Relaxed structures: P-4m2 AlGaAs2(100) [zincblende (110)] on P-3m1 HfS2(0001)

5 cells of AlGaAs2(100) on 10 of HfS2(0001), with [021] along [5-4-10]; the film is strained by +4.9% and −4.0% in the plane and −0.9% along its normal. The learned potential PET-MAD placed the film on the substrate, for up to three pairs of terminations. DFT then relaxed up to 6 Å on each side of the interface, with the rest of the substrate held and the rest of the film rigid, and the same atoms of each slab alone.

The strained slab of P-4m2 AlGaAs2(100) [zincblende (110)] alone (30 Al, 60 As and 30 Ga atoms), relaxed in r2SCAN+rVV10:
120
Lattice="-1.8149 9.4306 0 -10.8895 -6.287 0 0 0 35.84" pbc="T T F"
As -8.857 -4.788 6.821
As -4.863 -0.388 6.821
As -7.768 2.127 6.821
As -0.87 4.013 6.821
As -3.774 6.528 6.821
Al -11.126 -4.466 7.512
Al -7.132 -0.065 7.512
Al -10.037 2.451 7.512
Al -3.139 4.336 7.512
Al -6.043 6.851 7.512
Ga -7.97 -3.857 8.929
Ga -10.874 -1.343 8.929
Ga -3.977 0.543 8.929
Ga -6.881 3.058 8.929
Ga -2.888 7.459 8.929
As -8.421 -1.466 9.015
As -1.524 0.419 9.015
As -11.324 1.048 9.015
As -4.428 2.934 9.015
As -7.332 5.449 9.015
As -8.936 -4.9 10.974
As -4.943 -0.5 10.974
Al -7.403 -0.384 11.006
Al -0.507 1.502 11.006
As -7.847 2.015 10.974
Al -10.307 2.131 11.006
As -0.95 3.901 10.974
Al -3.41 4.017 11.006
As -3.854 6.416 10.974
Al -6.314 6.531 11.006
Ga -7.961 -3.844 12.972
As -8.41 -1.452 12.973
Ga -10.864 -1.329 12.972
As -1.514 0.434 12.973
Ga -3.968 0.557 12.972
As -11.314 1.063 12.973
As -4.417 2.949 12.973
Ga -6.872 3.072 12.972
As -7.321 5.464 12.973
Ga -2.879 7.473 12.972
As -8.947 -4.933 14.952
As -4.955 -0.532 14.952
Al -7.404 -0.399 14.952
Al -0.507 1.487 14.952
As -7.859 1.983 14.952
Al -10.307 2.116 14.952
As -0.962 3.869 14.952
Al -3.411 4.002 14.952
As -3.866 6.384 14.952
Al -6.315 6.517 14.952
Ga -7.961 -3.844 16.93
As -8.41 -1.452 16.931
Ga -10.864 -1.329 16.93
As -1.514 0.434 16.931
Ga -3.968 0.557 16.93
As -11.314 1.063 16.931
As -4.417 2.949 16.931
Ga -6.872 3.072 16.93
As -7.321 5.464 16.931
Ga -2.879 7.473 16.93
As -8.947 -4.933 18.91
As -4.955 -0.532 18.91
Al -7.404 -0.399 18.91
Al -0.507 1.487 18.91
As -7.859 1.983 18.91
Al -10.307 2.116 18.91
As -0.962 3.869 18.91
Al -3.411 4.002 18.91
As -3.866 6.384 18.91
Al -6.315 6.517 18.91
Ga -7.961 -3.844 20.889
As -8.41 -1.452 20.89
Ga -10.864 -1.329 20.889
As -1.514 0.434 20.89
Ga -3.968 0.557 20.889
As -11.314 1.063 20.89
As -4.417 2.949 20.89
Ga -6.872 3.072 20.889
As -7.321 5.464 20.89
Ga -2.879 7.473 20.889
As -8.947 -4.933 22.868
As -4.955 -0.532 22.868
Al -7.404 -0.399 22.868
Al -0.507 1.487 22.868
As -7.859 1.983 22.868
Al -10.307 2.116 22.868
As -0.962 3.869 22.868
Al -3.411 4.002 22.868
As -3.866 6.384 22.868
Al -6.315 6.517 22.868
Ga -7.939 -3.844 24.825
Ga -10.843 -1.329 24.825
Ga -3.946 0.557 24.825
Ga -6.85 3.072 24.825
Ga -2.857 7.473 24.825
As -8.382 -1.446 24.867
As -1.485 0.44 24.867
As -11.285 1.069 24.867
As -4.389 2.955 24.867
As -7.293 5.47 24.867
As -8.951 -4.941 26.807
As -4.959 -0.54 26.807
As -7.862 1.975 26.807
As -0.966 3.861 26.807
As -3.87 6.376 26.807
Al -7.41 -0.41 26.92
Al -0.513 1.476 26.92
Al -10.313 2.105 26.92
Al -3.417 3.991 26.92
Al -6.321 6.506 26.92
Ga -7.662 -3.541 28.301
Ga -10.566 -1.026 28.301
Ga -3.669 0.86 28.301
Ga -6.573 3.375 28.301
Ga -2.58 7.776 28.301
As -8.307 -1.36 29.01
As -1.41 0.526 29.01
As -11.211 1.154 29.01
As -4.314 3.041 29.01
As -7.218 5.555 29.01

The interface (30 Al, 60 As, 30 Ga, 40 Hf and 80 S atoms), relaxed in r2SCAN+rVV10:
240
Lattice="-1.8149 9.4306 0 -10.8895 -6.287 0 0 0 60.48" pbc="T T F"
S -10.891 -2.104 7.299
S -7.261 -2.104 7.299
S -9.076 1.04 7.299
S -5.446 1.04 7.299
S -1.817 1.04 7.299
S -10.891 4.183 7.299
S -7.261 4.183 7.299
S -3.631 4.183 7.299
S -5.446 7.327 7.299
S -1.817 7.327 7.299
Hf -9.08 -3.157 8.735
Hf -10.895 -0.014 8.735
Hf -7.265 -0.014 8.735
Hf -3.635 -0.014 8.735
Hf -9.08 3.13 8.735
Hf -5.45 3.13 8.735
Hf -1.82 3.13 8.735
Hf -7.265 6.273 8.735
Hf -3.635 6.273 8.735
Hf -1.82 9.417 8.735
S -10.893 -4.199 10.169
S -9.078 -1.055 10.169
S -5.448 -1.055 10.169
S -10.893 2.088 10.169
S -7.263 2.088 10.169
S -3.633 2.088 10.169
S -9.078 5.232 10.169
S -5.448 5.232 10.169
S -1.818 5.232 10.169
S -3.633 8.375 10.169
S -9.075 -5.239 13.18
S -10.889 -2.096 13.18
S -7.26 -2.096 13.18
S -3.63 -2.096 13.18
S -9.075 1.048 13.18
S -5.445 1.048 13.18
S -1.815 1.048 13.18
S -7.26 4.191 13.18
S -3.63 4.191 13.18
S -1.815 7.335 13.18
Hf -9.075 -3.143 14.616
Hf -5.445 -3.144 14.616
Hf -10.889 0 14.616
Hf -7.26 0 14.616
Hf -3.63 0 14.616
Hf 0 0 14.616
Hf -9.075 3.143 14.616
Hf -5.445 3.144 14.616
Hf -1.815 3.143 14.616
Hf -3.63 6.287 14.616
S -10.889 -4.191 16.052
S -7.26 -4.191 16.052
S -9.075 -1.048 16.052
S -5.445 -1.048 16.052
S -1.815 -1.048 16.052
S -10.889 2.096 16.052
S -7.26 2.096 16.052
S -3.63 2.096 16.052
S -5.445 5.239 16.052
S -1.815 5.239 16.052
S -9.075 -5.239 19.065
S -10.889 -2.096 19.065
S -7.26 -2.096 19.065
S -3.63 -2.096 19.065
S -9.075 1.048 19.065
S -5.445 1.048 19.065
S -1.815 1.048 19.065
S -7.26 4.191 19.065
S -3.63 4.191 19.065
S -1.815 7.335 19.065
Hf -9.075 -3.143 20.501
Hf -5.445 -3.144 20.501
Hf -10.889 0 20.501
Hf -7.26 0 20.501
Hf -3.63 0 20.501
Hf 0 0 20.501
Hf -9.075 3.143 20.501
Hf -5.445 3.144 20.501
Hf -1.815 3.143 20.501
Hf -3.63 6.287 20.501
S -10.889 -4.191 21.937
S -7.26 -4.191 21.937
S -9.075 -1.048 21.937
S -5.445 -1.048 21.937
S -1.815 -1.048 21.937
S -10.889 2.096 21.937
S -7.26 2.096 21.937
S -3.63 2.096 21.937
S -5.445 5.239 21.937
S -1.815 5.239 21.937
S -7.275 -2.085 24.933
S -3.626 -2.078 24.912
S -9.085 1.07 24.944
S -5.437 1.066 24.915
S -1.803 1.075 24.924
S -7.265 4.205 24.926
S -3.628 4.211 24.916
S -1.796 7.37 24.939
S -9.068 -5.213 24.958
S -10.87 -2.066 24.953
Hf -3.626 6.313 26.347
Hf -10.891 -6.26 26.384
Hf -9.069 -3.123 26.403
Hf -5.442 -3.127 26.352
Hf -10.889 0.023 26.397
Hf -7.253 0.02 26.355
Hf -3.624 0.021 26.351
Hf -9.066 3.164 26.387
Hf -5.441 3.16 26.357
Hf -1.816 3.171 26.357
S -10.905 -4.163 27.818
S -7.24 -4.17 27.826
S -9.059 -1.018 27.841
S -5.435 -1.035 27.775
S -1.821 -1.025 27.797
S -10.886 2.123 27.845
S -7.237 2.106 27.789
S -3.626 2.115 27.808
S -5.44 5.258 27.798
S -1.83 5.267 27.79
As -9.321 -4.476 31.002
As -5.33 -0.051 31.021
As -8.246 2.453 31.018
As -1.331 4.31 31.021
As -4.24 6.835 31.002
Ga -4.69 -2.25 31.69
Ga -7.602 0.262 31.696
Ga -0.694 2.124 31.706
Ga -10.513 2.766 31.696
Ga -3.602 4.647 31.697
Al -8.424 -3.526 33.096
Al -11.329 -1.014 33.106
Al -4.436 0.884 33.118
Al -7.34 3.398 33.106
Al -3.349 7.787 33.098
As -8.878 -1.137 33.197
As -1.986 0.744 33.205
As -11.789 1.373 33.199
As -4.889 3.269 33.205
As -7.788 5.787 33.194
As -9.397 -4.559 35.144
As -8.312 2.357 35.147
As -1.413 4.24 35.149
As -4.318 6.757 35.147
Ga -4.958 -2.554 35.181
As -5.409 -0.16 35.153
Ga -7.864 -0.039 35.18
Ga -0.963 1.845 35.182
Ga -10.768 2.475 35.179
Ga -3.869 4.364 35.184
Al -8.408 -3.503 37.141
As -8.863 -1.121 37.141
Al -11.312 -0.988 37.141
As -1.966 0.765 37.141
Al -4.415 0.898 37.141
As -11.767 1.394 37.141
As -4.87 3.28 37.141
Al -7.319 3.413 37.141
As -7.774 5.795 37.141
Al -3.326 7.814 37.141
As -9.415 -4.556 39.121
Ga -4.972 -2.547 39.12
As -5.422 -0.155 39.121
Ga -7.876 -0.032 39.12
Ga -0.979 1.854 39.12
As -8.326 2.36 39.121
Ga -10.78 2.483 39.12
As -1.429 4.246 39.121
Ga -3.883 4.369 39.12
As -4.333 6.761 39.121
Al -8.408 -3.503 41.099
As -8.863 -1.121 41.099
Al -11.312 -0.988 41.099
As -1.966 0.765 41.099
Al -4.415 0.898 41.099
As -11.767 1.394 41.099
As -4.87 3.28 41.099
Al -7.319 3.413 41.099
As -7.774 5.795 41.099
Al -3.326 7.814 41.099
As -9.415 -4.556 43.079
Ga -4.972 -2.547 43.078
As -5.422 -0.155 43.079
Ga -7.876 -0.032 43.078
Ga -0.979 1.854 43.078
As -8.326 2.36 43.079
Ga -10.78 2.483 43.078
As -1.429 4.246 43.079
Ga -3.883 4.369 43.078
As -4.333 6.761 43.079
Al -8.408 -3.503 45.058
As -8.863 -1.121 45.058
Al -11.312 -0.988 45.058
As -1.966 0.765 45.058
Al -4.415 0.898 45.058
As -11.767 1.394 45.058
As -4.87 3.28 45.058
Al -7.319 3.413 45.058
As -7.774 5.795 45.058
Al -3.326 7.814 45.058
As -9.415 -4.556 47.038
Ga -4.972 -2.547 47.036
As -5.422 -0.155 47.038
Ga -7.876 -0.032 47.036
Ga -0.979 1.854 47.036
As -8.326 2.36 47.038
Ga -10.78 2.483 47.036
As -1.429 4.246 47.038
Ga -3.883 4.369 47.036
As -4.333 6.761 47.038
Al -8.405 -3.487 49.003
As -8.852 -1.094 49.026
Al -11.309 -0.973 49.003
As -1.956 0.792 49.026
Al -4.412 0.913 49.003
As -11.756 1.421 49.026
As -4.859 3.307 49.026
Al -7.316 3.428 49.003
As -7.763 5.822 49.026
Al -3.323 7.829 49.003
As -9.415 -4.568 50.985
As -5.422 -0.167 50.985
As -8.326 2.348 50.985
As -1.429 4.234 50.985
As -4.333 6.749 50.985
Ga -4.976 -2.559 51.071
Ga -7.88 -0.044 51.071
Ga -0.983 1.842 51.071
Ga -10.783 2.471 51.071
Ga -3.887 4.357 51.071
Al -8.137 -3.172 52.501
Al -11.04 -0.658 52.501
Al -4.144 1.228 52.501
Al -7.048 3.743 52.501
Al -3.055 8.144 52.501
As -8.763 -0.974 53.178
As -1.867 0.912 53.178
As -11.667 1.541 53.178
As -4.771 3.427 53.178
As -7.674 5.942 53.178

The strained slab of P-4m2 AlGaAs2(100) [zincblende (110)] alone (30 Al, 60 As and 30 Ga atoms), relaxed in r2SCAN+rVV10:
120
Lattice="-1.8149 9.4306 0 -10.8895 -6.287 0 0 0 35.84" pbc="T T F"
As -9.334 -4.476 6.833
As -5.341 -0.077 6.833
As -8.246 2.439 6.833
As -1.349 4.325 6.833
As -4.252 6.84 6.833
Ga -4.695 -2.257 7.545
Ga -7.599 0.259 7.545
Ga -0.702 2.145 7.545
Ga -10.504 2.775 7.545
Ga -3.607 4.66 7.545
Al -8.435 -3.525 8.925
Al -11.339 -1.01 8.926
Al -4.442 0.875 8.926
Al -7.346 3.391 8.925
Al -3.353 7.792 8.925
As -8.889 -1.137 9.035
As -1.993 0.748 9.035
As -11.793 1.377 9.035
As -4.896 3.262 9.035
As -7.801 5.778 9.035
As -9.407 -4.562 10.974
Ga -4.966 -2.558 11.017
As -5.414 -0.162 10.974
Ga -7.871 -0.042 11.017
Ga -0.974 1.843 11.017
As -8.319 2.353 10.974
Ga -10.775 2.473 11.017
As -1.421 4.239 10.974
Ga -3.878 4.358 11.017
As -4.325 6.754 10.974
Al -8.421 -3.51 12.973
As -8.876 -1.128 12.973
Al -11.325 -0.995 12.973
As -1.979 0.758 12.973
Al -4.428 0.891 12.973
As -11.78 1.387 12.973
As -4.883 3.273 12.973
Al -7.332 3.406 12.973
As -7.787 5.788 12.973
Al -3.339 7.807 12.973
As -9.427 -4.563 14.953
Ga -4.985 -2.554 14.952
As -5.435 -0.162 14.953
Ga -7.889 -0.039 14.952
Ga -0.992 1.847 14.952
As -8.338 2.353 14.953
Ga -10.793 2.475 14.952
As -1.442 4.239 14.953
Ga -3.896 4.362 14.952
As -4.346 6.753 14.953
Al -8.421 -3.51 16.931
As -8.876 -1.128 16.931
Al -11.325 -0.995 16.931
As -1.979 0.758 16.931
Al -4.428 0.891 16.931
As -11.78 1.387 16.931
As -4.883 3.273 16.931
Al -7.332 3.406 16.931
As -7.787 5.788 16.931
Al -3.339 7.807 16.931
As -9.427 -4.563 18.911
Ga -4.985 -2.554 18.91
As -5.435 -0.162 18.911
Ga -7.889 -0.039 18.91
Ga -0.992 1.847 18.91
As -8.338 2.353 18.911
Ga -10.793 2.475 18.91
As -1.442 4.239 18.911
Ga -3.896 4.362 18.91
As -4.346 6.753 18.911
Al -8.421 -3.51 20.89
As -8.876 -1.128 20.89
Al -11.325 -0.995 20.89
As -1.979 0.758 20.89
Al -4.428 0.891 20.89
As -11.78 1.387 20.89
As -4.883 3.273 20.89
Al -7.332 3.406 20.89
As -7.787 5.788 20.89
Al -3.339 7.807 20.89
As -9.427 -4.563 22.869
Ga -4.985 -2.554 22.868
As -5.435 -0.162 22.869
Ga -7.889 -0.039 22.868
Ga -0.992 1.847 22.868
As -8.338 2.353 22.869
Ga -10.793 2.475 22.868
As -1.442 4.239 22.869
Ga -3.896 4.362 22.868
As -4.346 6.753 22.869
Al -8.418 -3.495 24.835
Al -11.322 -0.98 24.835
Al -4.425 0.906 24.835
Al -7.329 3.421 24.835
Al -3.336 7.822 24.835
As -8.865 -1.101 24.858
As -1.968 0.785 24.858
As -11.769 1.414 24.858
As -4.872 3.3 24.858
As -7.776 5.815 24.858
As -9.428 -4.575 26.817
As -5.435 -0.174 26.817
As -8.339 2.341 26.817
As -1.442 4.227 26.817
As -4.346 6.742 26.817
Ga -4.988 -2.566 26.903
Ga -7.892 -0.051 26.903
Ga -0.996 1.835 26.903
Ga -10.796 2.464 26.903
Ga -3.899 4.35 26.903
Al -8.149 -3.18 28.333
Al -11.053 -0.665 28.333
Al -4.157 1.221 28.333
Al -7.061 3.736 28.333
Al -3.068 8.137 28.333
As -8.776 -0.981 29.01
As -1.879 0.905 29.01
As -11.68 1.533 29.01
As -4.783 3.42 29.01
As -7.687 5.934 29.01
